Relaxed point defects in MgIn2N2 (P63/mmc)

Each is one defect in a periodic cell, named by the atoms that it adds and removes. Nearby atoms may have rearranged, and its site needn't be the most stable one. Unless it was free, the lattice is the bulk crystal's, which may come from another functional.

In in place of one N atom (In37Mg18N35, charge +4), loosely relaxed in r2SCAN:
90
Lattice="9.9135 0 0 4.9568 8.5853 0 0 0 15.3785" pbc="T T T"
Mg 2.173 3.163 0.025
Mg 7.74 3.187 0.036
Mg 9.914 5.751 0.006
Mg 4.971 7.962 0.045
Mg 8.284 8.572 0.004
Mg 11.552 8.578 -0.001
In 9.905 1.898 0.142
N 3.297 1.927 1.326
N 6.617 1.935 1.324
N 4.953 4.765 1.312
N 8.235 4.771 1.32
N 11.581 4.756 1.324
N 6.595 7.603 1.321
N 9.917 7.633 1.3
N 13.244 7.616 1.325
In 1.741 0.891 2.519
In 8.177 0.902 2.518
In 4.959 0.951 2.459
In 9.907 3.926 2.519
In 8.266 6.68 2.471
In 11.564 6.681 2.463
In 3.339 3.835 2.556
In 6.569 3.842 2.557
In 4.96 6.623 2.56
In 1.652 0.949 5.318
In 4.953 0.949 5.272
In 8.253 0.948 5.318
In 3.31 3.818 5.311
In 6.597 3.819 5.312
In 9.91 3.816 5.319
In 4.954 6.665 5.313
In 8.261 6.676 5.273
In 11.559 6.675 5.273
N 3.307 1.902 6.403
N 6.599 1.903 6.403
N 9.91 1.904 6.391
N 4.953 4.767 6.437
N 8.259 4.775 6.405
N 11.563 4.774 6.404
N 6.613 7.626 6.405
N 9.912 7.63 6.397
N 13.209 7.624 6.404
Mg 4.956 2.849 7.709
Mg 1.677 2.876 7.707
Mg 8.235 2.875 7.707
Mg 6.619 5.73 7.711
Mg 9.913 5.737 7.709
Mg 13.206 5.729 7.711
Mg 4.955 8.556 7.707
Mg 8.272 8.579 7.71
Mg 11.553 8.578 7.71
N 1.667 0.947 8.975
N 8.249 0.947 8.974
N 4.957 0.953 9.009
N 3.296 3.812 8.994
N 6.619 3.812 8.994
N 9.914 3.833 8.975
N 4.957 6.689 8.995
N 8.262 6.679 9.007
N 11.565 6.679 9.008
In 9.915 1.91 10.019
In 3.302 1.906 10.12
In 6.615 1.906 10.122
In 4.958 4.771 10.088
In 8.267 4.77 10.12
In 11.562 4.769 10.12
In 6.611 7.638 10.121
In 9.915 7.633 10.147
In 13.218 7.638 10.123
In 9.916 1.912 12.72
In 4.961 4.773 12.827
In 3.317 1.908 12.915
In 6.61 1.911 12.915
In 8.265 4.787 12.915
In 11.569 4.785 12.915
In 6.622 7.632 12.917
In 9.921 7.638 12.938
In 13.22 7.633 12.916
N 3.376 3.86 14.017
N 6.541 3.866 14.015
N 4.964 6.593 14.014
N 4.961 0.974 14.099
N 8.333 0.996 14.139
N 8.254 6.676 14.102
N 11.582 6.673 14.1
N 1.577 1 14.16
N 9.911 3.727 14.165
Mg 4.96 2.883 15.354
Mg 3.316 5.716 15.358
Mg 6.621 5.73 15.371

In in place of one N atom (In37Mg18N35, charge -2), loosely relaxed in r2SCAN:
90
Lattice="9.9135 0 0 4.9568 8.5853 0 0 0 15.3785" pbc="T T T"
Mg 6.634 5.738 0.002
Mg 13.187 5.733 -0.001
N 3.388 1.904 1.228
N 6.509 1.921 1.224
N 8.21 4.828 1.241
N 11.601 4.841 1.232
N 13.179 7.539 1.229
N 6.634 7.555 1.241
N 4.951 4.767 1.294
N 9.911 7.629 1.278
In 9.905 1.9 1.398
In 4.954 0.95 2.44
In 3.269 3.796 2.408
In 6.632 3.799 2.408
In 4.953 6.708 2.409
In 8.258 6.675 2.437
In 11.561 6.675 2.441
In 1.921 0.803 2.611
In 7.981 0.795 2.595
In 9.915 4.118 2.612
In 4.958 0.974 5.245
In 3.293 3.805 5.237
In 6.615 3.8 5.24
In 4.949 6.687 5.241
In 8.252 6.671 5.237
In 11.584 6.668 5.244
In 1.69 0.924 5.328
In 8.222 0.928 5.329
In 9.909 3.862 5.327
N 9.916 1.909 6.396
N 4.954 4.766 6.367
N 8.228 4.779 6.449
N 9.917 7.633 6.369
N 3.324 1.926 6.456
N 6.588 1.924 6.465
N 11.594 4.775 6.453
N 6.602 7.595 6.451
N 13.223 7.601 6.463
Mg 1.665 2.868 7.695
Mg 4.957 2.87 7.67
Mg 8.247 2.87 7.698
Mg 3.313 5.718 7.669
Mg 6.601 5.718 7.663
Mg 9.914 5.747 7.691
Mg 4.958 8.567 7.699
Mg 8.283 8.572 7.692
Mg 11.55 8.575 7.693
N 4.961 0.938 8.979
N 1.651 0.96 8.98
N 8.271 0.961 8.986
N 3.319 3.825 8.975
N 6.601 3.825 8.972
N 9.917 3.811 8.978
N 4.96 6.669 8.972
N 8.281 6.69 8.978
N 11.554 6.691 8.979
In 3.314 1.914 10.098
In 6.607 1.916 10.1
In 4.961 4.774 10.122
In 8.261 4.776 10.098
In 11.574 4.776 10.097
In 6.614 7.629 10.099
In 9.918 7.635 10.14
In 13.223 7.628 10.1
In 9.92 1.913 10.158
In 3.323 1.893 12.879
In 6.602 1.89 12.881
In 4.96 4.774 12.913
In 8.274 4.796 12.883
In 11.561 4.798 12.879
In 6.636 7.635 12.884
In 9.916 7.635 12.931
In 13.198 7.639 12.883
In 9.917 1.913 13.009
N 1.696 0.94 14.012
N 8.231 0.94 14.031
N 4.959 0.959 14.03
N 3.315 3.824 14.026
N 6.602 3.824 14.019
N 9.92 3.866 14.008
N 4.959 6.67 14.018
N 8.265 6.682 14.044
N 11.57 6.682 14.032
Mg 1.848 2.974 15.297
Mg 8.046 2.978 15.311
Mg 4.951 8.339 15.313
Mg 3.279 0.01 15.367
Mg 6.619 0.006 15.361
Mg 4.949 2.832 15.376
Mg 9.909 5.694 15.368

In in place of one N atom (In37Mg18N35, charge +3, atomic moments summing to 0.6 μB), loosely relaxed in r2SCAN:
90
Lattice="9.9135 0 0 4.9568 8.5853 0 0 0 15.3785" pbc="T T T"
Mg 2.171 3.163 0.031
Mg 7.74 3.178 0.042
Mg 9.913 5.736 0.019
Mg 8.272 8.578 0.013
Mg 11.561 8.582 0.005
In 9.906 1.889 0.068
Mg 4.964 7.962 0.053
N 3.292 1.926 1.331
N 6.623 1.929 1.328
N 4.953 4.766 1.313
N 8.241 4.762 1.324
N 11.576 4.752 1.332
N 6.591 7.616 1.327
N 9.917 7.634 1.304
N 13.24 7.627 1.331
In 1.688 0.933 2.531
In 8.226 0.935 2.526
In 4.959 0.951 2.467
In 9.911 3.844 2.533
In 8.271 6.681 2.478
In 11.56 6.68 2.473
In 3.335 3.835 2.555
In 6.574 3.841 2.555
In 4.959 6.629 2.559
In 1.655 0.944 5.328
In 8.252 0.948 5.326
In 4.954 0.953 5.273
In 3.304 3.816 5.315
In 6.602 3.818 5.316
In 9.908 3.829 5.328
In 4.954 6.668 5.318
In 8.262 6.676 5.275
In 11.564 6.675 5.274
N 3.312 1.904 6.415
N 6.597 1.906 6.415
N 9.911 1.908 6.408
N 4.952 4.765 6.43
N 8.251 4.779 6.424
N 11.569 4.779 6.42
N 6.612 7.62 6.42
N 9.914 7.632 6.398
N 13.211 7.622 6.418
Mg 1.676 2.877 7.703
Mg 4.956 2.85 7.707
Mg 8.236 2.878 7.704
Mg 6.619 5.73 7.71
Mg 9.914 5.741 7.712
Mg 13.207 5.73 7.709
Mg 4.957 8.556 7.706
Mg 8.275 8.578 7.711
Mg 11.552 8.578 7.711
N 1.669 0.947 8.972
N 8.247 0.947 8.972
N 4.958 0.951 9.006
N 3.299 3.814 8.991
N 6.617 3.816 8.991
N 9.915 3.836 8.974
N 4.959 6.686 8.991
N 8.267 6.682 9.012
N 11.563 6.681 9.01
In 9.915 1.91 10.006
In 3.305 1.909 10.116
In 6.612 1.911 10.117
In 4.959 4.772 10.093
In 8.266 4.77 10.119
In 11.565 4.77 10.118
In 6.61 7.637 10.119
In 13.221 7.635 10.118
In 9.917 7.635 10.153
In 9.915 1.909 12.682
In 4.962 4.775 12.838
In 3.322 1.904 12.906
In 6.602 1.903 12.904
In 8.265 4.788 12.915
In 11.569 4.787 12.911
In 6.626 7.629 12.914
In 13.209 7.629 12.907
In 9.92 7.637 12.955
N 3.376 3.859 14.021
N 6.544 3.862 14.018
N 4.962 6.599 14.018
N 1.598 0.997 14.101
N 4.958 0.975 14.102
N 8.312 0.987 14.076
N 9.917 3.737 14.119
N 8.253 6.673 14.111
N 11.582 6.668 14.105
Mg 4.959 2.876 15.356
Mg 3.31 5.719 15.362
Mg 6.621 5.73 15.376

In in place of one N atom (In37Mg18N35, charge +1, atomic moments summing to 1.9 μB), relaxed in r2SCAN:
90
Lattice="9.9135 0 0 4.9568 8.5853 0 0 0 15.3785" pbc="T T T"
N 3.338 1.91 1.26
N 6.567 1.916 1.258
N 4.952 4.767 1.282
N 8.232 4.795 1.256
N 11.584 4.796 1.26
N 6.616 7.591 1.255
N 9.913 7.63 1.27
N 13.204 7.59 1.258
In 9.91 1.905 1.403
In 4.955 0.951 2.421
In 3.296 3.81 2.432
In 6.611 3.815 2.431
In 4.956 6.68 2.43
In 8.257 6.675 2.419
In 11.563 6.676 2.422
In 1.981 0.756 2.641
In 7.929 0.761 2.639
In 9.907 4.199 2.642
In 3.297 3.809 5.249
In 6.607 3.808 5.247
In 4.951 6.677 5.247
In 4.953 0.965 5.256
In 8.25 6.67 5.252
In 11.574 6.667 5.255
In 1.668 0.936 5.353
In 8.234 0.936 5.353
In 9.907 3.835 5.353
N 3.316 1.917 6.424
N 6.588 1.918 6.427
N 9.909 1.904 6.395
N 4.953 4.766 6.369
N 8.237 4.777 6.42
N 11.581 4.774 6.423
N 6.604 7.604 6.421
N 9.913 7.63 6.363
N 13.218 7.605 6.426
Mg 1.671 2.872 7.721
Mg 4.956 2.864 7.681
Mg 8.24 2.872 7.721
Mg 3.307 5.721 7.68
Mg 6.604 5.721 7.676
Mg 9.913 5.747 7.706
Mg 4.955 8.562 7.721
Mg 8.282 8.573 7.707
Mg 11.544 8.573 7.708
N 4.958 0.942 8.977
N 1.65 0.958 8.976
N 8.266 0.958 8.978
N 3.309 3.819 8.973
N 6.606 3.819 8.973
N 9.915 3.812 8.976
N 4.958 6.675 8.973
N 8.274 6.686 8.975
N 11.556 6.686 8.976
In 3.31 1.909 10.103
In 6.607 1.91 10.104
In 9.916 1.911 10.145
In 4.959 4.772 10.105
In 8.262 4.775 10.1
In 11.569 4.775 10.101
In 6.614 7.631 10.101
In 9.916 7.633 10.137
In 13.218 7.631 10.104
In 3.323 1.893 12.88
In 6.602 1.894 12.88
In 4.959 4.772 12.879
In 8.274 4.798 12.877
In 11.561 4.799 12.878
In 6.636 7.631 12.877
In 9.919 7.637 12.926
In 13.202 7.635 12.88
In 9.917 1.911 12.969
N 3.328 3.831 14.023
N 6.589 3.834 14.018
N 9.916 3.843 14.049
N 4.961 6.652 14.017
N 1.675 0.943 14.05
N 8.248 0.947 14.055
N 4.961 0.964 14.051
N 8.261 6.68 14.052
N 11.575 6.68 14.052
Mg 1.88 2.998 15.247
Mg 3.292 0.003 15.334
Mg 6.622 0.007 15.332
Mg 4.958 2.862 15.343
Mg 8.035 3.012 15.251
Mg 9.911 5.713 15.335
Mg 13.217 5.727 15.345
Mg 4.972 8.312 15.252
Mg 6.619 5.729 15.352

In in place of one N atom (In37Mg18N35, charge -1, atomic moments summing to 0.7 μB), loosely relaxed in r2SCAN:
90
Lattice="9.9135 0 0 4.9568 8.5853 0 0 0 15.3785" pbc="T T T"
N 8.204 4.828 1.244
N 6.631 7.543 1.242
N 13.183 7.559 1.245
N 3.337 1.898 1.258
N 6.541 1.904 1.252
N 4.938 4.752 1.291
N 11.583 4.809 1.25
N 9.908 7.629 1.276
In 9.891 1.892 1.369
In 4.931 0.945 2.438
In 3.265 3.793 2.424
In 6.622 3.805 2.414
In 4.954 6.686 2.411
In 8.256 6.67 2.435
In 11.543 6.657 2.437
In 1.875 0.751 2.629
In 7.944 0.751 2.628
In 9.871 4.108 2.622
In 3.297 3.81 5.249
In 6.617 3.811 5.243
In 4.957 6.686 5.242
In 8.256 6.675 5.243
In 1.698 0.93 5.345
In 8.255 0.948 5.343
In 4.96 0.978 5.253
In 9.917 3.871 5.339
In 11.585 6.67 5.25
N 6.604 1.923 6.441
N 9.929 1.919 6.396
N 4.957 4.769 6.366
N 8.232 4.785 6.444
N 6.606 7.598 6.447
N 9.922 7.638 6.367
N 13.228 7.617 6.441
N 3.334 1.929 6.453
N 11.6 4.785 6.451
Mg 1.674 2.876 7.706
Mg 4.964 2.873 7.676
Mg 8.252 2.88 7.707
Mg 3.317 5.725 7.674
Mg 6.608 5.724 7.67
Mg 9.918 5.754 7.701
Mg 4.966 8.568 7.709
Mg 8.29 8.575 7.702
Mg 11.556 8.58 7.698
N 4.968 0.943 8.977
N 1.657 0.962 8.979
N 8.276 0.964 8.98
N 3.321 3.825 8.976
N 6.608 3.826 8.97
N 9.921 3.818 8.978
N 4.964 6.674 8.971
N 8.286 6.694 8.981
N 11.562 6.695 8.977
In 3.32 1.914 10.099
In 6.614 1.918 10.1
In 4.965 4.776 10.117
In 8.266 4.78 10.098
In 11.578 4.781 10.097
In 6.619 7.633 10.1
In 9.926 7.64 10.142
In 13.227 7.634 10.1
In 9.923 1.916 10.153
In 3.327 1.893 12.875
In 6.597 1.89 12.877
In 4.96 4.773 12.901
In 8.272 4.798 12.876
In 11.564 4.804 12.871
In 6.634 7.633 12.879
In 9.917 7.638 12.934
In 13.196 7.635 12.878
In 9.913 1.91 12.993
N 1.694 0.944 14.012
N 8.226 0.938 14.021
N 4.957 0.963 14.046
N 3.32 3.827 14.025
N 6.596 3.826 14.018
N 9.923 3.866 14.003
N 4.958 6.662 14.016
N 8.263 6.681 14.039
N 11.571 6.68 14.044
Mg 6.617 0.002 15.347
Mg 1.847 2.983 15.256
Mg 8.05 2.992 15.28
Mg 4.958 8.331 15.286
Mg 3.271 0 15.359
Mg 4.947 2.837 15.368
Mg 6.628 5.732 15.368
Mg 9.9 5.696 15.357
Mg 13.191 5.727 15.368

In in place of one N atom (In37Mg18N35, charge -3, atomic moments summing to 0.6 μB), relaxed in r2SCAN:
90
Lattice="9.9135 0 0 4.9568 8.5853 0 0 0 15.3785" pbc="T T T"
Mg 4.947 2.835 -0.002
Mg 13.189 5.728 -0.001
N 3.387 1.909 1.217
N 6.509 1.937 1.199
N 8.196 4.831 1.21
N 11.606 4.836 1.217
N 6.631 7.539 1.208
N 13.194 7.529 1.197
N 9.908 7.624 1.237
N 4.946 4.763 1.279
In 9.894 1.89 1.502
In 4.961 0.94 2.433
In 3.269 3.796 2.406
In 6.633 3.803 2.398
In 4.956 6.707 2.396
In 8.267 6.68 2.428
In 11.559 6.685 2.431
In 1.962 0.765 2.617
In 7.92 0.757 2.611
In 9.905 4.169 2.617
In 4.956 0.988 5.246
In 3.286 3.8 5.239
In 6.62 3.795 5.237
In 4.947 6.695 5.235
In 8.259 6.677 5.232
In 11.588 6.664 5.243
In 1.675 0.943 5.334
In 8.24 0.944 5.338
In 9.914 3.838 5.334
N 4.956 4.769 6.364
N 9.92 7.637 6.373
N 3.316 1.929 6.476
N 6.596 1.927 6.476
N 9.915 1.908 6.452
N 8.23 4.781 6.452
N 11.592 4.771 6.468
N 6.603 7.598 6.452
N 13.227 7.608 6.468
Mg 1.665 2.868 7.701
Mg 4.958 2.872 7.667
Mg 8.25 2.87 7.701
Mg 3.313 5.72 7.663
Mg 6.603 5.721 7.653
Mg 9.915 5.745 7.683
Mg 4.958 8.572 7.7
Mg 8.28 8.577 7.685
Mg 11.552 8.579 7.687
N 4.963 0.941 8.98
N 1.654 0.958 8.994
N 8.269 0.96 9
N 3.322 3.828 8.981
N 6.603 3.827 8.972
N 9.917 3.817 8.991
N 4.962 6.671 8.97
N 8.282 6.692 8.976
N 11.557 6.692 8.978
In 3.318 1.914 10.101
In 6.607 1.918 10.103
In 4.964 4.777 10.122
In 8.26 4.78 10.099
In 11.575 4.78 10.1
In 6.615 7.628 10.1
In 9.921 7.636 10.132
In 13.223 7.628 10.103
In 9.919 1.913 10.158
In 3.316 1.891 12.882
In 6.608 1.888 12.886
In 4.957 4.771 12.909
In 8.277 4.79 12.883
In 11.557 4.791 12.882
In 6.633 7.639 12.884
In 9.917 7.634 12.92
In 13.2 7.643 12.886
In 9.914 1.91 13.005
N 1.686 0.943 14.023
N 8.238 0.943 14.043
N 4.959 0.956 14.021
N 3.308 3.818 14.021
N 6.604 3.822 14.007
N 9.919 3.855 14.016
N 4.959 6.672 14.005
N 8.265 6.681 14.024
N 11.568 6.68 14.02
Mg 1.826 2.961 15.315
Mg 8.064 2.976 15.322
Mg 4.957 8.354 15.322
Mg 3.281 0.002 15.364
Mg 6.618 0.003 15.359
Mg 6.63 5.734 15.376
Mg 9.906 5.698 15.366

N in place of one Mg atom (In36Mg17N37, charge +1), loosely relaxed in r2SCAN:
90
Lattice="9.9135 0 0 4.9568 8.5853 0 0 0 15.3785" pbc="T T T"
N 0.439 0.743 0.023
Mg 9.925 5.723 0
Mg 6.553 5.77 -0.001
Mg 11.639 8.552 0.004
Mg 8.366 8.477 0.105
N 10.121 1.706 0.946
N 3.354 1.884 1.314
N 6.671 1.88 1.279
N 8.334 4.661 1.297
N 11.578 4.731 1.315
N 4.984 4.751 1.29
N 9.954 7.598 1.311
N 6.811 7.506 1.425
N 13.138 7.534 1.364
In 8.368 0.873 2.32
In 5.042 0.925 2.447
In 6.636 3.786 2.439
In 4.999 6.721 2.365
In 1.824 0.83 2.488
In 3.354 3.807 2.462
In 9.967 3.882 2.504
In 8.364 6.568 2.52
In 11.57 6.638 2.498
In 8.265 0.925 5.203
In 6.608 3.8 5.242
In 4.959 6.651 5.202
In 1.655 0.926 5.282
In 4.96 0.922 5.257
In 3.31 3.802 5.252
In 9.917 3.786 5.293
In 8.272 6.646 5.283
In 11.559 6.652 5.271
N 3.306 1.89 6.391
N 6.621 1.882 6.369
N 9.91 1.876 6.377
N 8.267 4.736 6.404
N 11.566 4.741 6.404
N 4.958 4.755 6.389
N 6.609 7.605 6.395
N 9.916 7.61 6.419
N 13.224 7.614 6.375
Mg 8.238 2.845 7.676
Mg 1.658 2.869 7.689
Mg 4.952 2.856 7.667
Mg 3.306 5.726 7.688
Mg 6.588 5.72 7.692
Mg 9.913 5.715 7.707
Mg 14.844 8.542 7.69
Mg 8.259 8.553 7.7
Mg 11.575 8.561 7.686
N 1.631 0.942 9.001
N 4.932 0.947 8.971
N 8.247 0.944 8.982
N 3.285 3.811 8.97
N 6.596 3.814 8.957
N 9.9 3.815 8.989
N 4.946 6.683 9.002
N 8.237 6.682 9.006
N 11.559 6.678 8.985
In 3.283 1.904 10.076
In 6.585 1.908 10.089
In 9.895 1.904 10.101
In 4.944 4.758 10.101
In 8.237 4.767 10.12
In 11.556 4.777 10.122
In 9.906 7.629 10.131
In 6.589 7.63 10.178
In 13.201 7.627 10.176
In 6.469 1.947 12.859
In 3.342 2.005 12.86
In 9.735 2.002 12.903
In 4.924 4.765 12.875
In 8.196 4.844 12.928
In 11.533 4.825 12.913
In 9.875 7.652 12.939
In 13.243 7.699 13.016
In 6.492 7.696 13.068
N 8.058 1.077 13.955
N 4.922 6.561 14.016
N 4.819 0.978 14.068
N 3.263 3.818 14.059
N 6.559 3.839 14.058
N 9.866 3.865 14.062
N 8.21 6.727 14.11
N 11.539 6.704 14.087
N 1.359 1.05 14.451
Mg 8.114 2.913 15.27
Mg 4.943 2.876 15.369
Mg 11.662 3.045 15.37
Mg 3.359 5.809 15.375

N in place of one Mg atom (In36Mg17N37, charge +3), loosely relaxed in r2SCAN:
90
Lattice="9.9135 0 0 4.9568 8.5853 0 0 0 15.3785" pbc="T T T"
Mg 3.206 0.008 0.037
Mg 6.429 0.041 0.02
Mg 1.612 2.771 0.039
Mg 4.976 2.871 0.027
Mg 3.253 5.548 0.015
Mg 9.916 5.715 0.039
Mg 8.325 2.943 0.118
Mg 6.728 5.727 0.123
N 13.422 7.758 0.897
N 3.31 1.91 1.275
N 6.621 1.921 1.276
N 4.979 4.775 1.27
N 8.291 4.782 1.326
N 11.602 4.825 1.311
N 9.982 7.631 1.312
N 9.93 2.066 1.377
N 6.757 7.563 1.375
In 1.608 0.926 2.384
In 8.318 1.008 2.371
In 5.034 6.699 2.365
In 4.953 0.978 2.457
In 3.327 3.799 2.454
In 6.614 3.816 2.467
In 9.944 3.868 2.526
In 8.325 6.674 2.525
In 11.46 6.614 2.551
In 1.672 0.963 5.198
In 4.957 0.961 5.24
In 8.275 0.959 5.219
In 3.313 3.808 5.238
In 4.971 6.683 5.215
In 6.63 3.825 5.252
In 9.926 3.829 5.28
In 8.281 6.678 5.28
In 11.579 6.682 5.309
N 3.311 1.91 6.391
N 6.625 1.909 6.371
N 9.927 1.903 6.375
N 4.968 4.78 6.368
N 8.273 4.774 6.421
N 11.587 4.772 6.403
N 6.614 7.642 6.374
N 9.928 7.645 6.404
N 13.241 7.641 6.362
Mg 0.05 0.025 7.634
Mg 6.583 0.02 7.64
Mg 4.96 2.86 7.64
Mg 3.312 5.689 7.638
Mg 3.304 0.009 7.671
Mg 1.663 2.853 7.67
Mg 8.293 2.866 7.664
Mg 6.631 5.747 7.663
Mg 9.916 5.723 7.698
N 1.665 0.959 9.014
N 4.974 0.953 8.968
N 8.283 0.973 8.965
N 3.315 3.829 8.968
N 6.618 3.819 8.978
N 9.92 3.804 9.004
N 4.984 6.686 8.965
N 8.254 6.687 9.004
N 11.554 6.67 8.97
In 6.628 1.907 10.041
In 4.967 4.785 10.039
In 13.227 7.636 9.974
In 3.335 1.924 10.089
In 9.924 1.908 10.143
In 8.271 4.774 10.127
In 11.572 4.764 10.113
In 6.614 7.637 10.144
In 9.911 7.637 10.113
In 12.989 7.504 12.694
In 6.497 1.956 12.825
In 4.953 4.639 12.823
In 3.368 1.943 12.893
In 11.514 4.701 12.927
In 8.251 4.76 12.927
In 9.826 7.615 12.929
In 9.951 1.815 13.002
In 6.544 7.709 13.002
N 1.804 1.04 14.005
N 11.509 6.644 14.049
N 5.023 0.957 14.061
N 9.875 3.747 14.094
N 6.592 3.796 14.062
N 3.348 3.871 14.059
N 8.176 6.673 14.092
N 8.466 0.553 14.382
N 4.691 7.078 14.376
N 13.929 8.055 15.041

N in place of one Mg atom (In36Mg17N37, charge -1, atomic moments summing to 1.4 μB), loosely relaxed in r2SCAN:
90
Lattice="9.9135 0 0 4.9568 8.5853 0 0 0 15.3785" pbc="T T T"
Mg 3.262 0.006 0.017
Mg 1.648 2.795 0.029
Mg 4.976 2.841 0.031
Mg 3.333 5.732 0.036
Mg 9.911 5.698 0.043
Mg 6.594 5.765 0.031
Mg 8.312 2.933 0.074
Mg 11.434 8.458 0.102
N 3.304 1.893 1.315
N 6.583 1.915 1.34
N 4.964 4.758 1.311
N 8.271 4.764 1.325
N 11.565 4.751 1.319
N 9.899 7.615 1.334
N 9.901 2.048 1.393
N 13.085 7.543 1.38
N 6.71 7.556 1.365
In 8.297 0.908 2.334
In 1.58 0.908 2.354
In 3.304 3.804 2.439
In 4.945 6.738 2.354
In 4.938 0.946 2.474
In 6.609 3.818 2.462
In 9.925 3.849 2.525
In 11.531 6.627 2.522
In 8.281 6.654 2.502
In 1.659 0.949 5.209
In 8.274 0.946 5.203
In 4.965 6.676 5.207
In 4.966 0.944 5.271
In 3.315 3.815 5.25
In 6.625 3.818 5.261
In 9.926 3.815 5.287
In 8.274 6.671 5.278
In 11.573 6.669 5.286
N 3.312 1.906 6.403
N 6.626 1.904 6.403
N 9.924 1.897 6.407
N 4.969 4.772 6.402
N 8.27 4.768 6.433
N 11.585 4.762 6.432
N 6.614 7.629 6.401
N 9.922 7.627 6.436
N 13.232 7.629 6.407
Mg 1.683 2.857 7.674
Mg 4.974 2.868 7.674
Mg 8.274 2.86 7.671
Mg 3.332 5.723 7.685
Mg 6.622 5.741 7.695
Mg 9.926 5.723 7.711
Mg 4.986 8.569 7.665
Mg 8.258 8.578 7.695
Mg 11.585 8.582 7.682
N 1.686 0.947 8.989
N 4.991 0.951 8.979
N 8.292 0.953 9.002
N 3.33 3.822 8.978
N 6.638 3.816 8.983
N 9.939 3.826 8.998
N 4.981 6.686 9.004
N 8.276 6.683 9.012
N 11.591 6.685 9.009
In 3.34 1.913 10.11
In 6.634 1.911 10.099
In 9.949 1.911 10.09
In 4.984 4.768 10.123
In 8.282 4.775 10.143
In 11.6 4.772 10.138
In 9.932 7.638 10.145
In 13.247 7.635 10.138
In 6.631 7.637 10.205
In 10.23 1.99 12.846
In 3.439 1.936 12.889
In 6.504 1.955 12.865
In 4.996 4.707 12.911
In 8.275 4.767 12.953
In 11.604 4.757 12.969
In 13.234 7.471 12.952
In 9.899 7.618 12.959
In 6.538 7.684 13.083
N 1.892 1.04 13.99
N 4.954 6.52 14.023
N 4.991 0.936 14.085
N 3.342 3.815 14.091
N 6.658 3.772 14.092
N 9.932 3.801 14.078
N 11.543 6.631 14.101
N 8.26 6.662 14.101
N 7.811 0.831 14.203
N 9.098 0.842 14.269

N in place of one Mg atom (In36Mg17N37, charge -3), loosely relaxed in r2SCAN:
90
Lattice="9.9135 0 0 4.9568 8.5853 0 0 0 15.3785" pbc="T T T"
Mg 3.238 0.03 0.015
Mg 6.67 0.027 0.014
Mg 8.273 2.834 0.02
Mg 11.543 2.841 0.018
Mg 4.955 2.973 0.028
Mg 9.911 5.761 0.024
Mg 6.741 5.729 0.074
Mg 13.066 5.735 0.076
N 3.286 1.935 1.308
N 6.612 1.937 1.317
N 8.267 4.794 1.335
N 11.551 4.794 1.329
N 9.908 7.648 1.299
N 9.903 2.05 1.372
N 6.775 7.607 1.416
N 13.041 7.611 1.423
N 4.959 4.666 1.481
In 4.951 6.752 2.18
In 1.588 0.94 2.364
In 8.307 0.941 2.372
In 4.949 0.974 2.399
In 3.271 3.805 2.492
In 6.635 3.807 2.502
In 9.909 3.866 2.492
In 8.314 6.69 2.527
In 11.498 6.69 2.528
In 4.947 6.687 5.141
In 1.641 0.957 5.213
In 4.949 0.958 5.232
In 8.257 0.957 5.216
In 3.286 3.815 5.278
In 6.612 3.818 5.283
In 9.905 3.821 5.276
In 8.255 6.675 5.291
In 11.553 6.677 5.291
N 3.301 1.899 6.398
N 6.599 1.901 6.399
N 9.908 1.911 6.395
N 4.947 4.785 6.389
N 8.261 4.769 6.435
N 11.552 4.767 6.43
N 6.591 7.636 6.389
N 13.219 7.635 6.389
N 9.904 7.653 6.413
Mg 3.301 0.019 7.676
Mg 6.603 0.019 7.676
Mg 9.911 0.013 7.661
Mg 4.949 2.849 7.68
Mg 8.27 2.854 7.705
Mg 11.552 2.853 7.702
Mg 3.312 5.737 7.67
Mg 6.589 5.739 7.675
Mg 9.909 5.73 7.713
N 1.635 0.973 8.939
N 8.276 0.977 8.947
N 3.29 3.818 8.943
N 6.617 3.823 8.95
N 11.554 6.68 8.945
N 4.957 0.961 8.966
N 9.912 3.822 9.005
N 4.956 6.681 8.973
N 8.273 6.68 8.952
In 3.295 1.905 10.119
In 6.616 1.91 10.117
In 4.951 4.751 10.087
In 8.252 4.784 10.124
In 11.575 4.784 10.123
In 9.916 7.643 10.13
In 6.626 7.655 10.096
In 13.2 7.652 10.093
In 9.918 1.908 10.18
In 4.957 4.735 12.843
In 3.358 2.009 12.915
In 6.549 2 12.914
In 6.718 7.789 12.88
In 13.108 7.784 12.877
In 8.256 4.796 12.96
In 11.576 4.798 12.958
In 9.909 7.688 12.963
In 9.91 1.818 13.082
N 4.957 6.79 13.491
N 1.792 1.071 14.036
N 8.113 1.069 14.04
N 4.954 0.996 14.101
N 9.915 3.84 14.093
N 3.321 3.905 14.099
N 6.6 3.889 14.086
N 8.259 6.709 14.088
N 11.56 6.715 14.092
N 4.942 6.415 14.795
